Relaxed point defects in CSe2 (Cmce)

Each is one defect in a periodic cell, named by the atoms that it adds and removes. Nearby atoms may have rearranged, and its site needn't be the most stable one. Unless it was free, the lattice is the bulk crystal's, which may come from another functional.

As in place of one Se atom (AsC16Se31, charge -1), relaxed in r2SCAN+rVV10:
48
Lattice="0 -11.617 0 6.5638 -5.8085 8.8971 -6.5638 -5.8085 8.8971" pbc="T T T"
Se -0.002 -4.511 1.084
As -0.029 -10.427 1.191
Se 0.006 -13.259 3.224
Se 0.008 -7.356 3.409
C 0.003 -14.484 4.404
C -3.228 -11.625 4.432
C 3.221 -11.625 4.445
C 0.002 -8.637 4.515
Se -3.298 -12.889 5.567
Se 3.286 -12.881 5.591
Se -0.004 -9.934 5.613
Se -3.425 -7.032 5.599
Se 3.433 -7.028 5.6
Se -0.001 -4.1 5.577
Se -0.002 -12.854 7.731
Se 3.253 -9.957 7.743
Se -0.003 -7.052 7.747
Se -3.318 -15.787 7.78
Se 3.314 -15.776 7.784
Se -3.24 -9.98 7.755
C -3.272 -14.522 8.906
C 3.266 -14.509 8.908
C 0.005 -11.615 8.892
C 6.561 -11.623 8.896
C -3.329 -8.696 8.864
C 3.342 -8.681 8.862
C 0.002 -5.823 8.919
Se -3.254 -13.261 10.043
Se 3.248 -13.247 10.044
Se -3.43 -7.415 9.968
Se 3.445 -7.409 9.976
Se 0.009 -16.209 10.088
Se 0.01 -10.377 10.054
Se -3.446 -16.198 12.186
Se 3.438 -16.187 12.184
Se 0 -13.287 12.156
Se -3.293 -10.34 12.2
Se 3.299 -10.329 12.217
Se -0.007 -19.205 12.272
C 0 -14.548 13.296
C -3.23 -11.598 13.344
C 3.237 -11.596 13.35
C -0.006 -8.807 13.462
Se 0 -15.798 14.439
Se -0.002 -10.029 14.642
Se 0.025 -12.875 16.528
Se -0.003 -18.737 16.711
C -0.001 -11.644 17.778

As in place of one Se atom (AsC16Se31, atomic moments summing to 0.5 μB), relaxed in r2SCAN+rVV10:
48
Lattice="0 -11.617 0 6.5638 -5.8085 8.8971 -6.5638 -5.8085 8.8971" pbc="T T T"
As 0 -10.386 1.142
Se -0.009 -4.529 1.1
Se 0.011 -13.282 3.299
Se 0 -7.355 3.399
C -3.182 -11.611 4.369
C 3.183 -11.612 4.374
C 0 -8.64 4.506
C 0.004 -2.909 4.456
Se -3.269 -12.865 5.508
Se 3.268 -12.861 5.518
Se 0 -9.933 5.605
Se -3.386 -7.065 5.634
Se 3.399 -7.052 5.631
Se -0.005 -4.16 5.604
Se -0.005 -12.867 7.742
Se -3.259 -9.994 7.735
Se 3.261 -9.98 7.723
Se -3.315 -15.734 7.808
Se 3.299 -15.746 7.815
Se -0.003 -7.065 7.759
C -3.278 -14.468 8.938
C 3.272 -14.47 8.935
C 0.001 -11.617 8.89
C 6.562 -11.625 8.894
C -3.281 -8.74 8.879
C 3.288 -8.732 8.873
C 0.002 -5.828 8.921
Se 0.007 -10.368 10.04
Se -3.303 -7.483 10.018
Se 3.315 -7.481 10.019
Se 0.008 -16.206 10.082
Se -3.253 -13.208 10.073
Se 3.255 -13.203 10.062
Se -3.452 -16.165 12.13
Se 3.45 -16.16 12.128
Se -0.001 -19.121 12.23
Se 0.004 -13.284 12.175
Se -3.266 -10.331 12.269
Se 3.262 -10.338 12.277
C 0 -14.572 13.279
C -3.21 -11.594 13.399
C 3.214 -11.604 13.405
C -0.007 -8.75 13.384
Se -0.004 -15.859 14.385
Se -0.007 -9.996 14.537
Se 0.012 -12.912 16.579
Se 0.005 -18.723 16.688
C 0.002 -11.657 17.758

As in place of one Se atom (AsC16Se31, charge +1), loosely relaxed in r2SCAN+rVV10:
48
Lattice="0 -11.617 0 6.5638 -5.8085 8.8971 -6.5638 -5.8085 8.8971" pbc="T T T"
As -0.633 -10.93 1.096
Se -0.201 -4.864 1.084
Se 0.056 -8.036 2.746
Se 0.312 -1.949 2.891
C 0.046 -9.022 4.145
C 0.075 -2.852 4.312
C -3.282 -11.524 4.51
C 3.365 -11.722 4.609
C -3.323 -5.655 4.624
Se 0.007 -9.986 5.533
Se 3.114 -13.102 5.564
Se -3.178 -12.846 5.567
Se 3.301 -6.854 5.723
Se -0.065 -3.877 5.66
Se -3.315 -6.727 5.952
Se 0.124 -6.926 7.585
Se -3.035 -15.791 7.712
Se 3.186 -9.891 7.657
Se -3.233 -9.905 7.861
Se -0.222 -12.661 7.974
Se 4.09 -15.804 8.359
C 0.155 -17.333 8.77
C -4.569 -15.774 8.791
C 3.197 -8.714 8.877
C -5.647 -16.53 8.968
C -3.096 -8.646 8.993
C 3.576 -14.343 9.135
C -0.105 -11.384 9.097
Se -3.733 -14.257 9.505
Se 3.043 -12.906 9.821
Se 0.164 -16.115 9.957
Se 3.171 -7.535 10.103
Se -2.935 -7.402 10.135
Se 0.021 -10.125 10.222
Se -3.503 -10.89 11.738
Se -0.054 -13.233 12.148
Se 3.261 -10.369 12.229
Se 0.088 -18.856 12.41
Se 3.121 -16.01 12.35
Se -2.964 -16.165 12.525
C -3.392 -11.763 13.186
C -0.058 -20.279 13.324
C 0.045 -14.215 13.531
Se -0.206 -10.088 14.235
Se 0.128 -15.197 14.909
Se -0.072 -18.599 16.232
Se 0.194 -12.368 17.164
C -0.141 -17.553 17.561

One C vacancy (C15Se32, charge -2), loosely relaxed in r2SCAN+rVV10:
47
Lattice="0 -11.617 0 6.5638 -5.8085 8.8971 -6.5638 -5.8085 8.8971" pbc="T T T"
Se 0.065 -11.525 0.354
Se -0.018 -4.322 1.028
Se -0.089 -7.567 3.078
Se 0.018 -13.096 3.356
C -0.028 -8.72 4.316
C -0.06 -14.412 4.432
C 3.296 -11.803 4.616
Se -0.141 -4.176 5.43
Se -3.356 -12.822 5.5
Se 0.006 -9.903 5.538
Se 3.564 -6.954 5.645
Se -3.534 -6.857 5.589
Se 3.302 -13.049 5.766
Se -0.074 -12.863 7.637
Se -3.231 -9.909 7.598
Se 3.129 -9.956 7.72
Se -0.104 -7.095 7.702
Se -3.385 -15.691 7.88
Se 3.979 -15.749 8.408
C -0.089 -11.63 8.809
C -3.366 -8.673 8.77
C 3.305 -8.672 8.825
C -6.531 -11.49 8.924
C -0.03 -5.93 8.936
C -3.239 -14.462 9.036
C 3.418 -14.33 9.137
Se -3.532 -7.444 9.925
Se 3.54 -7.394 9.911
Se -0.107 -10.408 9.987
Se 3.178 -12.932 10.095
Se 0.047 -16.372 10.16
Se -3.161 -13.235 10.212
Se 0.085 -13.365 12.01
Se 3.336 -16.062 12.183
Se -3.315 -10.301 12.219
Se 3.121 -10.12 12.233
Se -0.094 -19.334 12.317
Se -3.278 -16.352 12.372
C 3.271 -17.341 13.294
C 0.065 -14.523 13.261
C 3.136 -11.415 13.344
C -3.21 -11.56 13.369
C -0.049 -8.869 13.586
Se 0.061 -15.658 14.523
Se 0 -10.056 14.804
Se 0.045 -12.951 16.357
Se 0.083 -18.661 16.807

One C vacancy (C15Se32, charge -1, atomic moments summing to 0.6 μB), loosely relaxed in r2SCAN+rVV10:
47
Lattice="0 -11.617 0 6.5638 -5.8085 8.8971 -6.5638 -5.8085 8.8971" pbc="T T T"
Se 0.148 -11.338 0.255
Se -0.007 -4.38 1.071
Se -0.058 -7.492 3.16
Se 0.02 -13.125 3.347
C -0.017 -8.702 4.346
C -0.036 -14.423 4.445
C 3.315 -5.744 4.501
C 3.286 -11.745 4.584
Se -3.365 -12.816 5.49
Se 0.008 -9.929 5.522
Se -0.082 -4.157 5.482
Se 3.407 -7.012 5.621
Se -3.397 -6.928 5.563
Se 3.288 -12.994 5.731
Se -3.254 -9.92 7.639
Se -0.097 -12.855 7.669
Se 3.205 -9.937 7.72
Se -0.052 -7.066 7.66
Se -3.303 -15.659 7.85
Se 3.693 -15.718 8.168
C -0.101 -11.624 8.84
C -3.301 -8.705 8.831
C -6.524 -11.541 8.948
C 3.26 -8.678 8.86
C 0.001 -5.889 8.881
C -3.234 -14.45 9.037
C 3.367 -14.333 9.098
Se -0.099 -10.396 10.011
Se -3.349 -7.493 10.015
Se 3.336 -7.417 9.992
Se 0.055 -16.325 10.1
Se 3.137 -12.959 10.078
Se -3.204 -13.243 10.231
Se 0.045 -13.344 12.134
Se 3.366 -16.063 12.166
Se 3.178 -10.172 12.236
Se -0.071 -19.252 12.303
Se -3.275 -16.292 12.345
Se -3.313 -10.273 12.28
C 3.283 -17.343 13.277
C 0.041 -14.583 13.3
C 3.184 -11.459 13.346
C -0.05 -8.851 13.503
Se 0.045 -15.823 14.458
Se -0.021 -10.08 14.679
Se 0.047 -12.982 16.524
Se 0.087 -18.695 16.804

One interstitial C atom (C17Se32, charge -2), loosely relaxed in r2SCAN+rVV10:
49
Lattice="0 -11.617 0 6.5638 -5.8085 8.8971 -6.5638 -5.8085 8.8971" pbc="T T T"
C -0.02 -0.028 0.03
C -0.021 -5.416 0.439
Se 0.009 -10.288 1.046
Se -0.014 -4.108 1.656
Se 0.021 -7.278 3.159
Se -0.055 -13.002 3.688
C -0.01 -8.523 4.315
C -3.198 -5.906 4.407
C 3.182 -5.902 4.396
C 3.327 -11.605 4.533
C -0.026 -14.376 4.679
Se -0.043 -9.777 5.474
Se -3.256 -7.202 5.518
Se -3.583 -12.885 5.645
Se 3.259 -7.143 5.568
Se 3.528 -12.81 5.709
Se -0.006 -4.107 5.715
Se -3.253 -15.963 7.624
Se 3.214 -15.904 7.703
Se 0.07 -12.793 7.682
Se 0.028 -7.079 7.772
Se -3.483 -10.026 7.913
Se 3.37 -9.908 7.994
C -3.341 -14.673 8.725
C 3.361 -14.611 8.798
C -0.001 -11.661 8.946
C 0.004 -5.816 8.906
C -3.342 -8.726 8.992
C 3.289 -8.635 9.112
Se -3.439 -13.386 9.826
Se 3.521 -13.32 9.884
Se -0.019 -16.171 10.042
Se -3.215 -7.426 10.079
Se -0.071 -10.536 10.215
Se 3.213 -7.356 10.227
Se -0.059 -19.153 12.118
Se -3.597 -10.504 12.118
Se 3.558 -10.461 12.178
Se -3.302 -16.175 12.256
Se 3.187 -16.107 12.343
Se -0.027 -13.561 12.408
C -0.029 -8.898 13.135
C 3.149 -17.419 13.435
C -0.053 -14.812 13.571
Se 0.006 -10.298 14.091
Se -0.071 -16.054 14.729
Se -0.002 -19.242 16.157
Se -0.05 -13.006 16.815
C 0.002 -17.944 17.384

One interstitial C atom (C17Se32, charge -1, atomic moments summing to 0.6 μB), loosely relaxed in r2SCAN+rVV10:
49
Lattice="0 -11.617 0 6.5638 -5.8085 8.8971 -6.5638 -5.8085 8.8971" pbc="T T T"
C -0.023 -5.38 0.437
Se 0.029 -10.322 1.069
Se -0.03 -4.068 1.601
Se 0.022 -7.228 3.12
Se -0.032 -12.999 3.668
C 0.001 -8.478 4.267
C -3.199 -5.888 4.423
C 3.197 -5.891 4.438
C -0.013 -14.377 4.658
Se -0.025 -9.735 5.418
Se -3.258 -7.179 5.528
Se -3.495 -12.923 5.623
Se 3.26 -7.142 5.59
Se 3.431 -12.845 5.653
Se 0.001 -4.111 5.688
Se -0.017 -12.761 7.628
Se -3.231 -15.927 7.684
Se 3.25 -15.86 7.74
Se -3.318 -10.015 7.843
Se -0.003 -7.087 7.769
Se 3.306 -9.946 7.936
C -3.281 -14.646 8.795
C 3.266 -14.592 8.868
C -0.014 -11.663 8.924
C -0.012 -5.833 8.913
C 6.546 -5.845 8.918
C -3.283 -8.736 8.958
C 3.248 -8.667 9.049
Se -3.344 -13.365 9.905
Se 3.304 -13.321 9.991
Se -0.023 -16.197 10.059
Se -3.27 -7.461 10.076
Se -0.014 -10.564 10.219
Se 3.203 -7.388 10.163
Se -0.042 -19.189 12.135
Se -3.295 -16.177 12.234
Se -3.474 -10.458 12.186
Se 3.461 -10.417 12.213
Se 3.208 -16.147 12.323
Se -0.014 -13.574 12.425
C -0.031 -8.923 13.166
C -3.237 -17.42 13.393
C 3.156 -17.445 13.42
C -0.043 -14.833 13.574
Se -0.014 -10.304 14.153
Se -0.065 -16.083 14.721
Se -0.001 -19.251 16.226
Se -0.065 -12.986 16.767
C -0.006 -17.942 17.395

One interstitial Se atom (C16Se33, charge -2), loosely relaxed in r2SCAN+rVV10:
49
Lattice="0 -11.617 0 6.5638 -5.8085 8.8971 -6.5638 -5.8085 8.8971" pbc="T T T"
Se 0.032 -10.567 1.135
Se 0.271 -4.378 1.084
Se -1.33 -7.896 2.32
Se -0.037 -13.175 3.535
Se 0.424 -7.214 3.731
C 3.301 -11.805 4.488
C -0.047 -14.515 4.578
C 0.816 -8.392 5.051
Se -3.512 -12.962 5.515
Se 3.26 -7.279 5.513
Se 0.175 -9.97 5.568
Se -3.195 -6.88 5.602
Se -0.041 -4.219 5.64
Se 3.28 -13.018 5.671
Se -3.168 -9.897 7.434
Se 3.281 -16.092 7.659
Se -0.472 -12.844 7.686
Se -3.385 -15.698 7.827
Se 0.151 -7.232 7.769
Se 3.107 -9.987 7.9
C 2.935 -14.735 8.622
C -3.207 -8.739 8.675
C -6.467 -11.429 8.844
C -6.468 -5.958 8.821
C -0.333 -11.628 8.857
C 0.039 -5.938 8.865
C -3.416 -14.51 9.045
C 3.329 -8.711 8.994
Se 2.723 -13.375 9.603
Se -0.033 -16.214 9.907
Se -3.233 -7.576 9.92
Se -0.199 -10.415 10.04
Se 3.466 -7.407 10.075
Se -3.454 -13.335 10.27
Se -0.049 -19.12 12.107
Se 3.098 -10.305 12.105
Se -3.26 -16.395 12.204
Se 0.016 -13.244 12.179
Se 3.39 -16.127 12.301
Se -3.11 -10.413 12.352
C -0.058 -20.292 13.344
C 3.119 -17.476 13.3
C 0.018 -14.55 13.258
C 3.219 -11.489 13.311
C -2.928 -11.706 13.485
Se 0 -15.848 14.35
Se -0.046 -9.838 14.582
Se 0.014 -12.897 16.438
Se -0.063 -18.508 16.626

One interstitial Se atom (C16Se33, charge -1, atomic moments summing to 0.6 μB), relaxed in r2SCAN+rVV10:
49
Lattice="0 -11.617 0 6.5638 -5.8085 8.8971 -6.5638 -5.8085 8.8971" pbc="T T T"
Se 0.062 -10.545 1.132
Se 0.229 -4.38 1.121
Se -1.413 -7.881 2.23
Se -0.025 -13.194 3.509
Se 0.372 -7.273 3.621
C 3.304 -11.771 4.489
C -0.051 -14.521 4.568
C 0.624 -8.516 4.866
Se -3.471 -13.001 5.528
Se 3.356 -7.268 5.525
Se 0.104 -10.012 5.569
Se -3.234 -6.921 5.59
Se -0.067 -4.22 5.639
Se 3.273 -12.971 5.688
Se -3.225 -9.919 7.473
Se -0.447 -12.807 7.634
Se 3.366 -16.066 7.706
Se -3.322 -15.757 7.817
Se 0.087 -7.154 7.795
Se 3.264 -10.001 7.889
C 2.99 -14.7 8.647
C -3.254 -8.768 8.717
C -0.308 -11.608 8.821
C -6.464 -5.944 8.833
C -6.46 -11.431 8.873
C 0.032 -5.863 8.898
C -3.352 -14.533 8.995
C 3.365 -8.706 8.984
Se 2.643 -13.333 9.592
Se -0.009 -16.177 9.989
Se -0.153 -10.41 10.017
Se -3.286 -7.61 9.962
Se 3.442 -7.411 10.08
Se -3.381 -13.325 10.185
Se 3.153 -10.316 12.113
Se -0.051 -19.113 12.156
Se -3.24 -16.376 12.191
Se 0.027 -13.213 12.228
Se 3.357 -16.146 12.33
Se -3.149 -10.353 12.391
C 3.157 -17.497 13.34
C 0.008 -14.536 13.291
C 3.232 -11.516 13.307
C -0.014 -20.303 13.368
C -3.126 -11.703 13.429
Se -0.021 -15.851 14.363
Se 0.028 -9.875 14.578
Se 0.023 -12.903 16.473
Se -0.026 -18.502 16.643

Se in place of one C atom (C15Se33, charge -2), loosely relaxed in r2SCAN+rVV10:
48
Lattice="0 -11.617 0 6.5638 -5.8085 8.8971 -6.5638 -5.8085 8.8971" pbc="T T T"
Se -0.036 -4.635 1.029
Se -0.278 -10.843 1.587
Se -0.022 -7.424 3.515
Se 0.07 -13.455 3.593
C 3.211 -11.562 4.408
C -3.259 -11.638 4.503
C 3.23 -5.667 4.466
C -0.039 -8.69 4.636
C -3.288 -5.77 4.554
C 0.084 -3.099 4.741
Se -3.298 -12.907 5.647
Se 3.405 -12.794 5.575
Se -3.622 -7.042 5.625
Se -0.046 -10 5.721
Se 3.491 -6.849 5.656
Se 0.072 -4.358 5.882
Se 3.3 -9.851 7.654
Se 3.449 -15.54 7.833
Se 0.065 -12.898 7.796
Se -3.255 -10 7.772
Se -3.197 -15.742 7.897
Se -0.039 -7.229 7.951
C -3.479 -8.691 8.84
C 0.108 -11.629 8.926
C 3.39 -8.68 8.883
C -3.197 -14.435 8.983
C 3.35 -14.355 9.04
C 0.07 -5.878 8.98
Se -3.75 -7.382 9.889
Se 0.169 -16.14 10.003
Se 3.62 -7.461 10.039
Se -3.303 -13.146 10.094
Se 0.166 -10.358 10.052
Se 3.31 -13.16 10.253
Se -0.124 -13.284 12.048
Se 0.028 -18.957 12.084
Se -3.672 -16.196 12.122
Se 3.463 -16.23 12.231
Se -3.435 -10.25 12.177
Se 3.496 -10.262 12.388
C -0.097 -14.606 13.117
C 0.011 -8.737 13.06
Se -0.026 -10.133 14.031
Se -0.048 -15.92 14.188
Se -0.125 -13.1 16.176
Se -0.006 -18.838 16.625
Se 0.132 -22.594 17.108
C -0.023 -17.549 17.73

Se in place of one C atom (C15Se33, charge -1, atomic moments summing to 0.6 μB), loosely relaxed in r2SCAN+rVV10:
48
Lattice="0 -11.617 0 6.5638 -5.8085 8.8971 -6.5638 -5.8085 8.8971" pbc="T T T"
Se -0.034 -4.688 1.019
Se -0.147 -10.742 1.643
Se 0.002 -7.419 3.529
Se 0.025 -13.507 3.55
C 3.232 -5.681 4.423
C -3.277 -11.635 4.516
C -3.233 -5.776 4.508
C -0.022 -8.698 4.633
C 0.059 -3.131 4.715
Se 3.379 -12.809 5.527
Se -3.306 -12.916 5.637
Se -3.471 -7.063 5.585
Se 3.381 -6.903 5.589
Se -0.043 -10.019 5.705
Se 0.07 -4.371 5.876
Se 3.279 -9.865 7.671
Se -3.15 -15.76 7.845
Se 3.3 -15.572 7.795
Se 0.059 -12.91 7.812
Se -3.276 -9.976 7.785
Se -0.032 -7.224 7.975
C -3.226 -14.472 8.947
C 0.077 -11.636 8.934
C -3.456 -8.684 8.877
C 3.396 -8.66 8.863
C 0.046 -17.495 9.01
C 3.318 -14.375 8.995
Se 0.112 -16.145 10.042
Se -3.679 -7.39 9.953
Se 3.585 -7.437 10.022
Se -3.319 -13.185 10.053
Se 0.096 -10.366 10.06
Se 3.343 -13.174 10.195
Se 0.036 -18.941 12.117
Se -0.087 -13.292 12.086
Se -3.496 -16.102 12.16
Se -3.426 -10.248 12.161
Se 3.371 -16.183 12.285
Se 3.52 -10.278 12.331
C 0.017 -8.728 13.076
C -0.086 -14.59 13.183
C -3.312 -17.35 13.294
Se -0.008 -10.151 14.002
Se -0.074 -15.879 14.284
Se -0.089 -13.039 16.327
Se -0.015 -18.818 16.534
Se 0.046 -22.54 17.191
C -0.025 -17.566 17.679

B in place of one C atom (BC15Se32, charge -1), relaxed in r2SCAN+rVV10:
48
Lattice="0 -11.617 0 6.5638 -5.8085 8.8971 -6.5638 -5.8085 8.8971" pbc="T T T"
B -0.002 -11.605 0.008
C 0.001 -5.805 0.001
Se 0.002 -4.48 1.057
Se -0.026 -10.353 1.309
Se 0.009 -13.183 3.315
Se 0.005 -7.287 3.482
C 0.011 -14.455 4.443
C -3.235 -11.632 4.447
C 3.223 -11.638 4.462
C -0.007 -8.591 4.561
Se -3.308 -12.897 5.582
Se 3.319 -12.894 5.604
Se -0.019 -9.911 5.631
Se -3.441 -7.04 5.6
Se 3.476 -7.024 5.586
Se 0.007 -4.107 5.575
Se -0.014 -12.853 7.731
Se 3.251 -9.967 7.738
Se -0.018 -7.041 7.729
Se -3.394 -15.798 7.795
Se 3.386 -15.787 7.8
Se -3.241 -9.987 7.756
C -3.306 -14.532 8.917
C 3.297 -14.514 8.914
C -0.002 -11.62 8.897
C -3.29 -8.722 8.886
C 3.301 -8.709 8.878
C -0.001 -5.806 8.894
Se 3.243 -13.245 10.04
Se -3.372 -7.453 10.006
Se 3.384 -7.447 10.006
Se 0.015 -16.188 10.058
Se -3.251 -13.27 10.052
Se 0.01 -10.385 10.061
Se -0.002 -19.117 12.21
Se -3.474 -16.212 12.207
Se 3.435 -16.196 12.201
Se 0.02 -13.326 12.167
Se -3.313 -10.345 12.185
Se 3.312 -10.342 12.217
C 0.009 -14.643 13.241
C -3.219 -11.6 13.33
C -0.005 -8.767 13.343
C 3.234 -11.606 13.353
Se -0.002 -15.944 14.324
Se -0.005 -10.037 14.473
Se 0.023 -12.857 16.501
Se 0 -18.747 16.737

B in place of one C atom (BC15Se32, atomic moments summing to 0.6 μB), relaxed in r2SCAN+rVV10:
48
Lattice="0 -11.617 0 6.5638 -5.8085 8.8971 -6.5638 -5.8085 8.8971" pbc="T T T"
B 0.004 -11.603 0.012
C 0.002 -5.806 0.009
Se -0.007 -4.48 1.068
Se 0.055 -10.361 1.317
Se -0.015 -13.258 3.379
Se -0.002 -7.295 3.473
C 3.193 -11.616 4.349
C -0.006 -14.532 4.503
C -0.013 -8.615 4.536
C -3.344 -5.817 4.544
Se -3.296 -12.86 5.507
Se 3.3 -12.871 5.486
Se -0.025 -9.946 5.59
Se -0.003 -4.183 5.63
Se -3.402 -7.07 5.687
Se 3.478 -7.066 5.684
Se -0.011 -12.868 7.725
Se -3.245 -10.021 7.738
Se 3.234 -10.003 7.72
Se -3.308 -15.707 7.765
Se 3.309 -15.721 7.772
Se -0.005 -7.08 7.76
C -3.264 -14.463 8.92
C 3.271 -14.463 8.912
C -0.002 -11.631 8.887
C -3.27 -8.77 8.883
C 3.269 -8.766 8.881
C 0.004 -5.809 8.884
Se 0.012 -16.155 10.008
Se 0.008 -10.394 10.049
Se -3.303 -7.511 10.021
Se 3.313 -7.521 10.034
Se -3.231 -13.227 10.082
Se 3.241 -13.214 10.058
Se 0.004 -19.059 12.141
Se -3.472 -16.166 12.11
Se 3.397 -16.162 12.118
Se 0.026 -13.299 12.203
Se -3.297 -10.363 12.308
Se 3.286 -10.373 12.297
C 3.335 -17.415 13.261
C 0.015 -14.621 13.269
C 0.002 -8.7 13.281
C -3.188 -11.617 13.445
Se 0.004 -15.932 14.343
Se 0.009 -9.962 14.417
Se -0.048 -12.845 16.501
Se 0.01 -18.747 16.744

B in place of one C atom (BC15Se32, charge +1), loosely relaxed in r2SCAN+rVV10:
48
Lattice="0 -11.617 0 6.5638 -5.8085 8.8971 -6.5638 -5.8085 8.8971" pbc="T T T"
Se 0.13 -11.145 0.523
Se 0.009 -4.727 1.087
Se -0.004 -7.925 2.868
Se -0.288 -13.34 3.448
C 0.006 -8.947 4.218
C 3.005 -11.916 4.395
C 3.206 -5.81 4.371
C -0.103 -3.031 4.52
C -3.348 -11.261 4.723
Se 3.064 -7.115 5.446
Se -3.171 -6.986 5.399
Se 0.013 -9.983 5.566
Se 0.071 -4.35 5.571
Se 3.073 -12.852 5.78
Se -3.391 -12.234 6.11
Se -3.123 -15.624 7.582
Se 3.407 -15.749 7.683
Se -0.044 -12.887 7.74
Se 3.249 -9.84 7.745
Se -0.201 -7.168 7.845
Se -3.407 -9.057 8.393
C 3.314 -14.502 8.833
B -5.42 -6.818 8.799
C -3.172 -14.532 8.88
C 0.006 -11.652 8.906
C 3.25 -8.559 8.861
C -0.026 -5.868 8.929
C -4.139 -7.585 9.129
Se 0.162 -16.187 10.007
Se 3.218 -13.238 9.96
Se 3.254 -7.282 9.975
Se 0.069 -10.432 10.085
Se -3.213 -13.41 10.156
Se -2.878 -7.255 10.429
Se -3.58 -16.788 11.822
Se 3.361 -10.21 12.097
Se 3.262 -16.092 12.233
Se 0.039 -13.334 12.172
Se -3.221 -10.3 12.208
Se 0.153 -18.964 12.441
C 3.384 -11.507 13.189
C 0.123 -20.362 13.415
C 0.097 -14.354 13.517
Se 0.123 -10.144 14.373
Se 0.136 -15.339 14.917
Se -0.296 -12.903 16.479
Se -0.09 -18.823 16.566
C -0.045 -17.574 17.714
